Relaxed structures from a DFT study of these cases:
- solid Mo(C4H6)(C5H5)(allyl) (C4H6 has SMILES C=CC=C); molecular crystal, 4 formula units per primitive cell
- gaseous Mo(C4H6)(C5H5)(allyl) (C4H6 has SMILES C=CC=C); 4 formula units per primitive cell

They can include metastable forms, forms that only their symmetry keeps from distorting, and reference structures, such as a clean host or a free molecule. Many lattices were held, and may come from another functional.

The crystal (MoC12H16), relaxed in rev-vdW-DF2 with the lattice free:
{"group": "P2_1/c", "cell": {"a": 12.253, "b": 7.377, "c": 11.86, "beta": 112.24}, "sites": [["C", "4e", 0.0619, 0.2091, 0.7367], ["C", "4e", 0.0743, 0.1955, 0.1366], ["C", "4e", 0.1408, 0.2094, 0.3472], ["C", "4e", 0.1606, 0.0586, 0.1855], ["C", "4e", 0.1617, 0.5702, 0.114], ["C", "4e", 0.2019, 0.0675, 0.3155], ["C", "4e", 0.2506, 0.5738, 0.3728], ["C", "4e", 0.278, 0.6346, 0.1816], ["C", "4e", 0.3219, 0.6364, 0.3094], ["C", "4e", 0.3712, 0.2113, 0.6417], ["C", "4e", 0.4091, 0.1936, 0.2549], ["C", "4e", 0.4439, 0.2119, 0.8682], ["H", "4e", 0.0012, 0.0982, 0.7301], ["H", "4e", 0.0244, 0.2212, 0.0404], ["H", "4e", 0.0898, 0.6154, 0.141], ["H", "4e", 0.1364, 0.5539, 0.0156], ["H", "4e", 0.1529, 0.2478, 0.4397], ["H", "4e", 0.1586, 0.6191, 0.3419], ["H", "4e", 0.1917, 0.5358, 0.6337], ["H", "4e", 0.27, 0.5184, 0.8787], ["H", "4e", 0.294, 0.5614, 0.4719], ["H", "4e", 0.3378, 0.208, 0.0582], ["H", "4e", 0.3392, 0.6644, 0.1367], ["H", "4e", 0.3975, 0.0462, 0.254], ["H", "4e", 0.4154, 0.6668, 0.3579], ["H", "4e", 0.4173, 0.0879, 0.6338], ["H", "4e", 0.4615, 0.2069, 0.4505], ["H", "4e", 0.4974, 0.089, 0.8828], ["Mo", "4e", 0.2507, 0.1558, 0.7465]]}

A free molecule (12 C, 16 H and 1 Mo atoms), relaxed in rev-vdW-DF2:
29
pbc="F F F"
H -2.435 -1.697 -0.169
H -1.592 -1.566 -1.788
H 1.109 -1.974 -1.749
H 1.829 -2.34 -0.106
H 1.483 2.183 -0.74
H 2.674 0.808 -0.976
H -2.287 1.557 -1.049
H -0.751 2.521 -0.773
H -0.417 -2.681 0.854
H 1.249 -0.128 -2.772
H -1.152 0.234 -2.807
H 0.383 2.668 1.362
H 2.316 0.815 1.827
H -2.023 1.47 1.764
H 1.103 -1.498 2.475
H -1.566 -1.095 2.436
C -1.486 -1.589 -0.702
C 0.97 -1.96 -0.666
C 1.631 1.133 -1.018
C -1.194 1.56 -1.06
C -0.328 -2.187 -0.118
C 0.828 0.589 -2.063
C -0.558 0.798 -2.084
C 0.222 1.629 1.637
C 1.243 0.655 1.894
C -1.048 1.001 1.861
C 0.606 -0.556 2.256
C -0.807 -0.343 2.235
Mo -0.002 -0.01 0.039

A free molecule (12 C, 16 H and 1 Mo atoms), relaxed in rev-vdW-DF2:
29
pbc="F F F"
H -2.185 0.459 -1.987
H -1.478 2.028 -1.37
H 1.292 2.139 -1.39
H 2.113 0.63 -2.017
H 1.104 0.333 2.47
H 2.473 0.827 1.353
H -2.511 0.628 1.388
H -1.093 0.246 2.485
H -0.012 -0.214 -2.907
H 1.115 2.772 0.59
H -1.324 2.675 0.607
H 2.272 -1.955 -0.617
H 0.071 -2.154 -2.195
H 1.434 -1.965 1.954
H -2.117 -2.131 -0.586
H -1.245 -2.072 1.973
C -1.296 0.982 -1.621
C 1.191 1.081 -1.639
C 1.393 0.799 1.52
C -1.43 0.687 1.54
C -0.039 0.593 -2.172
C 0.631 1.923 1.077
C -0.767 1.867 1.087
C 1.238 -1.966 -0.282
C 0.074 -2.049 -1.116
C 0.793 -2.002 1.077
C -1.081 -2.058 -0.266
C -0.615 -2.058 1.087
Mo 0.002 -0.046 -0.043
